Relaxed structures from a DFT study of a free-standing 0.42 nm diameter [100] nanowire of TiSi (Pnma); 6 atoms per repeat

They can include metastable forms, forms that only their symmetry keeps from distorting, and reference structures, such as a clean host or a free molecule. Many lattices were held, and may come from another functional.

A wire (3 Si and 3 Ti atoms), relaxed in PBEsol:
6
Lattice="6.5106 0 0 0 14.2 0 0 -7.1 12.2976" pbc="T F F"
Si 3.798 4.612 5.014
Si 2.835 2.349 5.483
Ti 5.38 2.814 5.548
Ti 1.416 4.262 5.884
Ti 3.832 3.737 7.318
Si 6.385 3.525 7.646

A wire (3 Si and 3 Ti atoms), relaxed in r2SCAN:
6
Lattice="6.5106 0 0 0 14.2 0 0 -7.1 12.2976" pbc="T F F"
Si 3.826 4.591 5.049
Si 2.807 2.395 5.411
Ti 5.341 2.724 5.565
Ti 1.432 4.311 5.853
Ti 3.852 3.667 7.393
Si 6.388 3.612 7.621

A wire (3 Si and 3 Ti atoms, net moment 2 μB), relaxed in r2SCAN:
6
Lattice="6.5106 0 0 0 14.2 0 0 -7.1 12.2976" pbc="T F F"
Si 3.78 4.606 4.951
Ti 5.359 2.786 5.476
Si 2.839 2.384 5.551
Ti 1.351 4.255 5.952
Ti 3.95 3.875 7.287
Si 6.368 3.393 7.674
